Relaxed point defects in AlIn8As9 (I-4m2)

Each is one defect in a periodic cell, named by the atoms that it adds and removes. Nearby atoms may have rearranged, and its site needn't be the most stable one. Unless it was free, the lattice is the bulk crystal's, which may come from another functional.

One interstitial In atom (Al3As27In25, charge +1), relaxed in r2SCAN+rVV10:
55
Lattice="6.3996 -6.3996 -9.0446 -6.3996 -6.3996 -9.0446 6.3996 6.3996 -9.0446" pbc="T T T"
In 4.312 -4.307 -24.123
In 8.489 -4.309 -24.124
As 4.397 -6.415 -22.547
In 2.181 -6.418 -21.124
In 2.156 -2.156 -21.123
In 6.399 -2.182 -21.123
As 6.398 -4.389 -19.691
As 2.153 -8.551 -19.608
As 2.148 -4.283 -19.61
In 4.302 -4.328 -18.106
Al -0.004 -0.015 -18.044
As -0.001 -10.78 -16.681
As -0.001 -2.05 -16.683
As 0.001 -6.416 -16.63
As 4.247 -2.172 -16.59
As 8.545 -2.168 -16.587
In 6.394 -0.012 -16.565
As 4.386 -6.416 -16.514
In 2.151 -6.413 -15.123
In -2.092 -2.122 -15.082
In 2.089 -2.12 -15.082
In 6.396 -2.385 -14.936
As -2.125 -8.539 -13.595
As 2.122 -8.54 -13.596
As 6.401 -4.523 -13.557
As -2.122 -4.289 -13.597
As 2.128 -4.288 -13.596
As 6.398 -0.015 -13.553
As 1.996 -0.016 -13.499
In -4.241 -4.275 -12.081
In 4.247 -4.276 -12.078
In 0.003 -4.245 -12.084
Al -0.004 -0.017 -12.057
In 4.216 -0.02 -12.08
In 4.24 4.239 -12.077
As -4.509 -6.414 -10.575
As -0.005 -6.411 -10.579
As 4.5 -6.418 -10.573
As 4.25 -2.152 -10.562
As 0.001 -2.042 -10.646
As 4.245 2.114 -10.563
In -2.365 -6.412 -9.197
In 2.357 -6.405 -9.193
In 6.402 -2.18 -9.083
In -2.095 -2.106 -9.06
In 2.097 -2.101 -9.06
In 2.094 2.076 -9.058
In 6.398 2.149 -9.084
As -2.15 -4.258 -7.539
As 2.15 -4.251 -7.538
As 2.013 -0.014 -7.467
Al -0.001 -0.016 -6.062
In 4.252 -0.014 -6.08
In 0.003 -4.044 -5.887
As -0.002 -1.905 -4.508

One interstitial In atom (Al3As27In25, charge +2, atomic moments summing to 0.6 μB), relaxed in r2SCAN+rVV10:
55
Lattice="6.3996 -6.3996 -9.0446 -6.3996 -6.3996 -9.0446 6.3996 6.3996 -9.0446" pbc="T T T"
In 4.319 -4.315 -24.108
As 4.403 -6.415 -22.539
In 2.19 -6.417 -21.129
In 2.162 -2.172 -21.117
In 6.4 -2.195 -21.129
As 6.397 -4.386 -19.693
As 2.151 -8.543 -19.601
As 2.147 -4.291 -19.6
In 4.312 -4.325 -18.11
Al -0.003 -0.014 -18.014
As 0 -10.769 -16.674
As -0.002 -2.061 -16.677
As 0.001 -6.416 -16.626
As 4.26 -2.146 -16.589
As 8.534 -2.143 -16.588
In 6.397 -0.011 -16.588
As 4.389 -6.416 -16.515
In 2.153 -6.416 -15.133
In -2.084 -2.114 -15.067
In 2.08 -2.113 -15.067
In 2.082 2.082 -15.064
In 6.398 -2.4 -14.939
As -2.129 -8.534 -13.599
As 2.128 -8.536 -13.6
As -2.128 -4.293 -13.601
As 2.13 -4.294 -13.602
As 6.397 -0.015 -13.588
As 6.398 -4.514 -13.55
As 1.991 -0.017 -13.493
In -4.239 -4.26 -12.077
In 4.239 -4.256 -12.075
In 0.002 -4.235 -12.088
In 4.206 -0.016 -12.084
In 4.237 4.226 -12.072
Al -0.003 -0.016 -12.048
As -4.541 -6.415 -10.583
As -0.001 -6.414 -10.564
As 4.536 -6.413 -10.586
As 4.251 -2.141 -10.554
As 0.002 -2.046 -10.65
As 4.246 2.11 -10.554
In -2.388 -6.414 -9.226
In 2.387 -6.409 -9.223
In 6.403 -2.171 -9.079
In -2.084 -2.108 -9.066
In 2.086 -2.102 -9.064
In 2.083 2.076 -9.063
In 6.398 2.139 -9.079
As -2.137 -4.285 -7.541
As 2.137 -4.281 -7.54
As 2.009 -0.014 -7.465
Al -0.002 -0.015 -6.063
In 4.25 -0.015 -6.087
In 0.001 -4.028 -5.887
As -0.001 -1.912 -4.5

In in place of one As atom (Al3As26In25, charge -2), loosely relaxed in r2SCAN+rVV10:
54
Lattice="6.3996 -6.3996 -9.0446 -6.3996 -6.3996 -9.0446 6.3996 6.3996 -9.0446" pbc="T T T"
In 4.315 -4.284 -24.102
In 8.484 -4.29 -24.101
As 4.385 -6.398 -22.511
In 2.152 -6.402 -21.09
Al 6.398 -6.4 -21.072
In 6.399 -2.172 -21.146
As 6.396 -4.364 -19.665
As 2.142 -8.572 -19.625
As 2.129 -4.241 -19.613
In 0.007 -8.626 -18.097
In 4.28 -8.49 -18.094
In 4.274 -4.315 -18.092
Al -0.003 -0.01 -18.068
As -0.001 -10.831 -16.663
As 0.001 -1.992 -16.667
In 0.004 -6.422 -16.637
As 4.244 -2.137 -16.585
As 8.555 -2.137 -16.586
As 4.423 -6.403 -16.49
In 2.168 -6.401 -15.114
In 6.4 -2.169 -15.091
In -2.084 -2.11 -15.058
In 2.084 -2.113 -15.059
As -2.17 -8.531 -13.56
As 2.169 -8.535 -13.56
As 6.397 -4.381 -13.65
As -2.167 -4.263 -13.561
As 2.169 -4.267 -13.564
As 6.397 -0.001 -13.578
As 2.011 -0.004 -13.466
In 4.282 -4.286 -12.068
In 0.003 -4.227 -12.101
In 4.245 -0.003 -12.045
As -0.002 -6.399 -10.578
As 4.264 -2.168 -10.575
As 0.004 -2.036 -10.62
As 4.259 2.164 -10.578
As -4.405 -6.404 -10.484
As 4.4 -6.402 -10.485
In -2.167 -6.401 -9.074
In 2.165 -6.401 -9.074
In 2.126 -2.086 -9.045
In 2.12 2.084 -9.049
In 6.391 2.191 -9.041
As -2.157 -4.265 -7.539
As 2.154 -4.265 -7.54
As 1.983 0 -7.44
In 4.243 0.004 -6.065
In 0 -4.231 -6.045
Al 0.002 -0.002 -6.037
As 0.004 -2.022 -4.602
In -2.114 -2.117 -3.025
In 2.118 -2.123 -3.018
In 2.116 2.108 -3.028

In in place of one As atom (Al3As26In25, charge -1, atomic moments summing to 0.6 μB), loosely relaxed in r2SCAN+rVV10:
54
Lattice="6.3996 -6.3996 -9.0446 -6.3996 -6.3996 -9.0446 6.3996 6.3996 -9.0446" pbc="T T T"
In 4.302 -4.279 -24.102
In 8.497 -4.279 -24.105
As 4.401 -6.401 -22.536
In 2.168 -6.403 -21.126
In 6.401 -2.17 -21.131
As 6.397 -4.368 -19.669
As 2.18 -8.552 -19.632
As 2.179 -4.255 -19.631
In 4.301 -8.49 -18.073
In 4.3 -4.314 -18.071
Al -0.001 -0.005 -18.067
As -0.002 -10.767 -16.664
As 0 -2.04 -16.661
In 0.006 -6.407 -16.602
As 4.25 -2.136 -16.581
As 8.548 -2.137 -16.582
As 4.431 -6.402 -16.477
In 2.197 -6.394 -15.085
In 6.4 -2.167 -15.086
In -2.099 -2.125 -15.057
In 2.099 -2.124 -15.057
As 6.401 -4.375 -13.642
As 6.398 -0.002 -13.577
As -2.169 -8.539 -13.541
As 2.169 -8.537 -13.546
As -2.167 -4.268 -13.546
As 2.172 -4.263 -13.54
As 1.991 -0.001 -13.492
In 4.298 -4.304 -12.061
In 0.001 -4.234 -12.087
In 4.227 -0.005 -12.085
Al -0.004 -0.003 -12.029
As -0.001 -6.402 -10.573
As 4.215 -2.153 -10.59
As 0.001 -2.036 -10.623
As 4.215 2.143 -10.587
As -4.4 -6.402 -10.464
As 4.398 -6.404 -10.465
In 6.395 -2.206 -9.178
In 6.399 2.199 -9.175
In -2.156 -6.402 -9.067
In 2.156 -6.403 -9.068
In 2.099 -2.09 -9.026
In 2.096 2.083 -9.026
As -2.15 -4.267 -7.538
As 2.15 -4.269 -7.538
As 1.972 -0.004 -7.428
In 0.001 -4.237 -6.042
Al 0.001 -0.004 -6.017
In 4.214 -0.007 -6.041
As 0.003 -2.032 -4.595
In -2.103 -2.105 -3.018
In 2.107 -2.104 -3.015
In 2.107 2.096 -3.019

One interstitial Al atom (Al9As72In64, charge +3), relaxed in r2SCAN+rVV10:
145
Lattice="12.7992 0 -12.0594 0 -12.7992 -12.0594 0 12.7992 -12.0594" pbc="T T T"
As 10.781 0.004 -31.574
In 8.559 -0.004 -30.16
Al 12.797 -0.005 -30.149
As 8.54 2.14 -28.658
As 12.774 -6.389 -28.647
As 8.54 -2.125 -28.629
In 6.395 2.148 -27.172
In 10.701 2.097 -27.176
In 10.649 6.398 -27.184
In 10.651 -6.397 -27.094
In 6.407 -2.157 -27.117
In 10.695 -2.107 -27.127
As 6.339 4.375 -25.751
As 6.404 -4.373 -25.696
As 10.712 4.258 -25.668
As 10.659 -8.541 -25.607
As 10.665 -4.249 -25.609
As 2.007 0 -25.563
As 6.386 0.026 -25.62
As 10.702 8.517 -25.647
As 10.795 0.024 -25.548
In 8.499 4.297 -24.317
In 8.565 -0.091 -24.186
In 8.503 -8.507 -24.101
In 8.505 -4.301 -24.112
In 4.214 -0.021 -24.135
As 12.793 -10.782 -22.691
As 4.201 2.14 -22.652
As 4.253 -2.145 -22.618
As 8.54 -2.138 -22.585
As 8.542 2.208 -22.565
As 8.425 -6.398 -22.524
As 8.438 6.349 -22.503
In 10.695 -10.695 -21.103
Al 6.406 -6.407 -21.104
In 10.644 -6.409 -21.107
In 6.379 -2.192 -21.107
In 2.106 -2.107 -21.104
In 10.717 -2.142 -21.113
In 6.263 2.014 -21.111
In 10.832 1.967 -21.105
In 2.078 2.079 -21.095
Al 8.547 4.253 -21.114
Al 6.331 6.468 -21.103
In 10.786 6.536 -21.096
In 10.719 10.722 -21.114
As 6.396 -8.425 -19.683
As 6.401 -4.393 -19.676
As 6.452 4.362 -19.708
As 6.394 8.441 -19.664
As 10.67 -8.543 -19.599
As 2.142 -4.254 -19.59
As 10.663 -4.276 -19.595
As 6.395 -0.059 -19.562
As 2.154 4.257 -19.621
As 10.59 4.256 -19.648
As 10.659 8.598 -19.555
As 10.782 -0.062 -19.485
As 2.019 -0.014 -19.51
In 4.298 -8.505 -18.096
In 8.506 -8.503 -18.107
In 4.301 -4.3 -18.092
In 8.506 -4.298 -18.099
In 0.02 -4.215 -18.07
In 4.22 -0.036 -18.074
In 8.559 -0.023 -18.078
In 0.009 4.238 -18.094
In 4.285 8.525 -18.082
In 8.487 8.529 -18.08
In 4.197 4.271 -17.999
In 8.502 4.3 -17.898
As 0.018 2.019 -16.675
As 12.775 2.004 -16.662
As 4.248 -10.664 -16.598
As 4.265 -2.163 -16.564
As 8.542 -2.156 -16.573
As 0.001 -2.008 -16.644
As 4.284 2.099 -16.562
As 0.019 6.397 -16.599
As 4.271 10.669 -16.567
As 4.37 -6.404 -16.513
As 8.42 -6.403 -16.517
As 8.542 2.09 -16.541
As 4.402 6.41 -16.507
As 8.425 6.458 -16.457
In 2.105 -10.695 -15.082
In 2.156 -6.41 -15.088
Al 6.399 -6.396 -15.108
In 6.407 -2.164 -15.064
In 2.107 -2.109 -15.068
In 10.702 -2.1 -15.078
In 2.103 2.097 -15.072
In 2.163 6.392 -15.083
In 2.108 10.693 -15.079
In 10.702 2.099 -15.034
In 6.402 2.151 -15.024
Al 6.396 6.399 -15.042
As 2.124 -8.542 -13.576
As 6.387 -4.405 -13.642
As 2.129 -4.273 -13.58
As 6.402 -0.019 -13.55
As 2.155 4.256 -13.575
As 6.403 4.378 -13.632
As 2.162 8.534 -13.583
As 2.031 -0.005 -13.491
As 10.779 -0.016 -13.474
In 8.529 -4.195 -12.156
Al 0.003 -12.797 -12.059
In 4.269 -8.487 -12.068
In 0.008 -4.25 -12.05
In 4.273 -4.287 -12.067
Al 0.02 -0.021 -12.068
In 4.24 -0.001 -12.057
In 8.56 -0.008 -12.052
In 0.023 4.24 -12.068
In 4.297 4.294 -12.051
In 4.299 8.496 -12.058
In 0.036 8.58 -12.071
In 0.002 -8.56 -12.044
As 0.061 2.016 -10.665
As 4.252 -2.142 -10.557
As 0.009 -2.026 -10.637
As 4.277 2.136 -10.554
As 0.059 6.405 -10.587
As 0.013 10.782 -10.639
As 0.002 -6.403 -10.547
As 4.357 -6.394 -10.485
As 8.541 -2.156 -10.528
As 8.543 2.129 -10.546
As 4.392 6.397 -10.473
In 2.149 -6.38 -9.042
In 2.105 -2.106 -9.045
In 6.38 -2.149 -9.046
In 2.142 2.081 -9.039
In 6.408 2.155 -9.039
In 2.192 6.419 -9.041
As 2.135 4.258 -7.565
As 2.141 -4.252 -7.531
As 2.027 -0.009 -7.454
As 6.403 -0.003 -7.54
In 0 -4.239 -6.031
Al 0.021 -0.02 -6.022
In 4.248 -0.009 -6.037
In 0.086 4.233 -5.966
As 0.005 -2.03 -4.598

As in place of one Al atom (Al7As73In64, charge +2), relaxed in r2SCAN+rVV10:
144
Lattice="12.7992 0 -12.0594 0 -12.7992 -12.0594 0 12.7992 -12.0594" pbc="T T T"
As 10.772 -0.002 -31.549
In 8.536 -0.001 -30.129
As 8.542 -2.146 -28.636
As 8.542 2.145 -28.637
In 10.636 -6.374 -27.152
In 10.636 6.371 -27.153
In 6.403 -2.168 -27.129
In 10.696 -2.102 -27.124
In 10.695 2.098 -27.125
In 6.403 2.168 -27.129
As 6.407 -4.385 -25.713
As 6.406 4.386 -25.713
As 10.637 -8.517 -25.631
As 10.661 -4.258 -25.622
As 2.033 0.001 -25.554
As 6.384 0 -25.638
As 10.661 4.256 -25.623
As 10.637 8.514 -25.631
As 10.774 -0.002 -25.54
In 8.505 -4.295 -24.119
In 4.284 0 -24.059
In 8.551 0 -24.121
In 8.505 4.296 -24.119
As 12.797 -2.027 -22.695
As 12.798 10.76 -22.687
As 4.282 -2.162 -22.611
As 8.54 -2.14 -22.618
As 8.541 2.14 -22.617
As 4.284 2.162 -22.611
As 8.413 -6.391 -22.524
As 8.413 6.393 -22.523
In 10.631 -10.722 -21.078
Al 6.399 -6.399 -21.091
In 10.631 -6.398 -21.111
In 6.424 -2.162 -21.088
In 2.166 -2.079 -21.078
In 10.696 -2.104 -21.113
In 2.168 2.079 -21.079
In 10.699 2.103 -21.112
In 6.425 2.162 -21.087
Al 6.399 6.4 -21.09
In 10.63 6.397 -21.109
In 10.63 10.719 -21.078
As 6.393 -8.422 -19.668
As 6.405 -4.377 -19.668
As 6.403 4.377 -19.667
As 6.395 8.422 -19.666
As 10.677 -8.544 -19.611
As 2.122 -4.257 -19.611
As 10.655 -4.258 -19.604
As 6.402 0 -19.592
As 2.123 4.255 -19.611
As 10.655 4.257 -19.603
As 10.676 8.542 -19.61
As 2.026 0.001 -19.49
As 10.779 -0.001 -19.524
In 4.288 -8.504 -18.082
In 8.506 -8.51 -18.099
In 4.293 -4.288 -18.099
In 8.511 -4.295 -18.083
In -0.001 -4.231 -18.078
Al -0.001 0 -18.066
In 4.262 0 -18.07
In 8.567 -0.001 -18.102
In 0.001 4.23 -18.079
In 4.291 4.288 -18.098
In 8.51 4.295 -18.08
In 4.287 8.503 -18.08
In 8.507 8.51 -18.097
As -0.001 -2.02 -16.652
As 12.797 -2.029 -16.69
As 0.001 2.019 -16.652
As 4.259 -10.674 -16.572
As -0.001 -6.395 -16.584
As 4.257 -2.145 -16.577
As 8.54 -2.126 -16.572
As 4.256 2.145 -16.577
As 8.54 2.124 -16.57
As 0 6.395 -16.585
As 4.258 10.675 -16.571
As 4.377 -6.394 -16.511
As 8.422 -6.405 -16.512
As 4.377 6.392 -16.51
As 8.421 6.406 -16.51
In 2.081 -10.63 -15.104
In 2.162 -6.371 -15.093
Al 6.399 -6.399 -15.086
In 6.396 -2.168 -15.069
In 10.717 -2.17 -15.103
In 2.103 -2.098 -15.065
In 2.103 2.101 -15.065
In 6.394 2.168 -15.07
In 10.719 2.166 -15.103
In 2.162 6.373 -15.092
Al 6.398 6.4 -15.085
In 2.079 10.632 -15.103
As 6.393 -4.385 -13.653
As 6.391 4.385 -13.653
As 2.161 -8.515 -13.572
As 2.138 -4.256 -13.563
As 6.415 0 -13.578
As 2.138 4.257 -13.562
As 2.161 8.516 -13.571
As 2.025 0.002 -13.48
As 10.765 -0.002 -13.494
In -0.001 -8.515 -12.126
In 4.319 -8.478 -12.06
In 0 -4.251 -12.057
In 4.294 -4.295 -12.059
In 8.479 -4.321 -12.059
Al -0.001 0 -12.057
In 4.247 0 -12.061
As 12.798 0 -12.059
In -0.001 4.248 -12.057
In 4.293 4.295 -12.059
In 8.478 4.321 -12.059
In -0.001 8.511 -12.125
In 4.319 8.478 -12.06
In 8.514 -0.001 -11.998
As 0 -10.763 -10.627
As 8.514 -2.163 -10.55
As 4.257 -2.14 -10.557
As 0.001 2.026 -10.635
As 4.258 2.14 -10.558
As 8.515 2.162 -10.551
As 0 -6.419 -10.54
As 4.385 -6.393 -10.465
As 0 6.416 -10.538
As 4.385 6.391 -10.465
In 2.167 -6.398 -9.051
In 2.098 -2.104 -9.052
In 2.102 2.103 -9.052
In 6.372 -2.162 -9.026
In 6.373 2.162 -9.027
In 2.168 6.396 -9.05
As 2.143 -4.259 -7.544
As 2.018 0 -7.464
As 6.396 0 -7.532
As 2.143 4.256 -7.543
In -0.001 -4.265 -6.051
Al -0.001 0 -6.049
In 4.23 0 -6.042
In -0.001 4.264 -6.05
As 0.001 2.028 -4.63

As in place of one In atom (Al8As73In63, charge +2), relaxed in r2SCAN+rVV10:
144
Lattice="12.7992 0 -12.0594 0 -12.7992 -12.0594 0 12.7992 -12.0594" pbc="T T T"
As 10.769 -0.001 -31.568
In 8.542 0 -30.157
Al 12.777 -0.001 -30.129
As 12.796 -2.025 -28.717
As 8.511 -2.112 -28.608
As 8.513 2.114 -28.61
In 10.64 -6.403 -27.167
In 10.64 6.402 -27.167
In 6.345 -2.202 -27.134
In 10.692 -2.113 -27.135
In 10.694 2.112 -27.136
In 6.348 2.203 -27.135
As 6.417 -4.4 -25.712
As 6.416 4.401 -25.712
As 10.655 -8.532 -25.64
As 10.663 -4.271 -25.644
As 6.276 0.001 -25.558
As 10.739 -0.001 -25.558
As 10.664 4.27 -25.644
As 10.655 8.531 -25.641
As 2.136 0.002 -25.491
In 12.776 -8.539 -24.118
In 8.523 -4.319 -24.127
In 12.794 -4.245 -24.121
Al 0.018 0 -24.053
As 4.239 0.001 -24.108
In 8.553 0 -24.072
Al 12.776 0.001 -24.12
In 12.794 4.246 -24.12
In 8.524 4.32 -24.126
In 12.775 8.538 -24.118
As 12.78 -10.761 -22.69
As 4.257 -2.035 -22.685
As 12.795 -2.023 -22.703
As 4.256 2.035 -22.686
As 12.797 2.024 -22.703
As 12.778 10.761 -22.69
As 12.786 -6.397 -22.603
As 8.559 -2.159 -22.62
As 8.559 2.159 -22.619
As 12.786 6.397 -22.603
As 8.424 -6.401 -22.528
As 8.424 6.403 -22.527
In 10.672 -10.694 -21.089
Al 6.401 -6.384 -21.114
In 10.634 -6.401 -21.089
In 2.057 -2.061 -21.101
In 6.442 -2.109 -21.109
In 10.718 -2.104 -21.095
In 2.058 2.058 -21.101
In 6.441 2.11 -21.109
In 10.719 2.104 -21.095
Al 6.402 6.385 -21.113
In 10.635 6.401 -21.087
In 10.672 10.693 -21.089
As 6.402 -8.412 -19.694
As 6.375 -4.347 -19.709
As 6.374 4.348 -19.708
As 6.404 8.413 -19.693
As 10.646 -8.546 -19.58
As 10.668 -4.252 -19.588
As 2.164 -4.239 -19.631
As 6.398 0.001 -19.565
As 2.165 4.237 -19.633
As 10.669 4.252 -19.586
As 10.645 8.546 -19.579
As 2.016 -0.001 -19.484
As 10.789 -0.001 -19.509
In 4.296 -8.481 -18.119
In 8.482 -8.513 -18.073
In 4.296 -4.282 -18.087
In 8.494 -4.277 -18.11
In 0.01 -4.226 -18.109
In 4.237 -0.001 -18.059
In 8.58 0.001 -18.076
In 0.01 4.225 -18.11
In 4.296 4.28 -18.087
In 8.494 4.279 -18.109
In 4.296 8.48 -18.12
In 8.482 8.515 -18.071
As -0.001 2.024 -16.659
As 4.262 -10.656 -16.626
As 0.008 -6.39 -16.603
As 4.259 -2.142 -16.567
As 8.539 -2.14 -16.577
As 4.259 2.141 -16.567
As 8.54 2.141 -16.577
As 0.008 6.389 -16.605
As 4.259 10.656 -16.626
As 4.377 -6.396 -16.514
As 8.41 -6.385 -16.522
As 4.377 6.394 -16.515
As 8.411 6.388 -16.521
In 2.151 -10.651 -15.085
In 2.156 -6.379 -15.095
Al 6.397 -6.378 -15.092
In 6.403 -2.154 -15.062
In 2.097 -2.102 -15.063
In 10.697 -2.111 -15.073
In 2.098 2.103 -15.064
In 10.699 2.11 -15.072
In 6.403 2.155 -15.062
In 2.156 6.379 -15.096
Al 6.397 6.379 -15.092
In 2.147 10.653 -15.085
As 2.117 -8.521 -13.572
As 6.401 -4.38 -13.646
As 2.136 -4.263 -13.564
As 6.42 0 -13.558
As 2.135 4.263 -13.565
As 6.398 4.381 -13.647
As 2.116 8.522 -13.573
As 2.007 0.001 -13.48
As 10.846 -0.001 -13.495
In 4.293 -8.504 -12.125
In 4.295 -4.322 -12.065
In 8.503 -4.298 -12.064
In 4.243 0 -12.066
In 8.595 -0.001 -12.066
In 4.294 4.322 -12.065
In 8.502 4.299 -12.064
In 4.292 8.505 -12.125
As 4.26 -2.155 -10.566
As 8.543 -2.141 -10.563
As 8.544 2.141 -10.564
As 4.26 2.155 -10.566
As 4.373 -6.448 -10.471
As 4.373 6.447 -10.472
In 2.147 -6.402 -9.056
In 6.398 -2.164 -9.06
In 2.104 -2.105 -9.062
In 2.105 2.107 -9.062
In 6.399 2.164 -9.06
In 2.148 6.401 -9.056
As 2.134 -4.26 -7.551
As 6.403 0 -7.559
As 2.135 4.26 -7.55
As 2.016 0.001 -7.475
In 4.24 0 -6.076
In 0.012 -4.232 -6.018
Al 0.016 0 -6.027
In 0.014 4.232 -6.017
As 0.018 -2.004 -4.576
As 0.022 2.003 -4.574
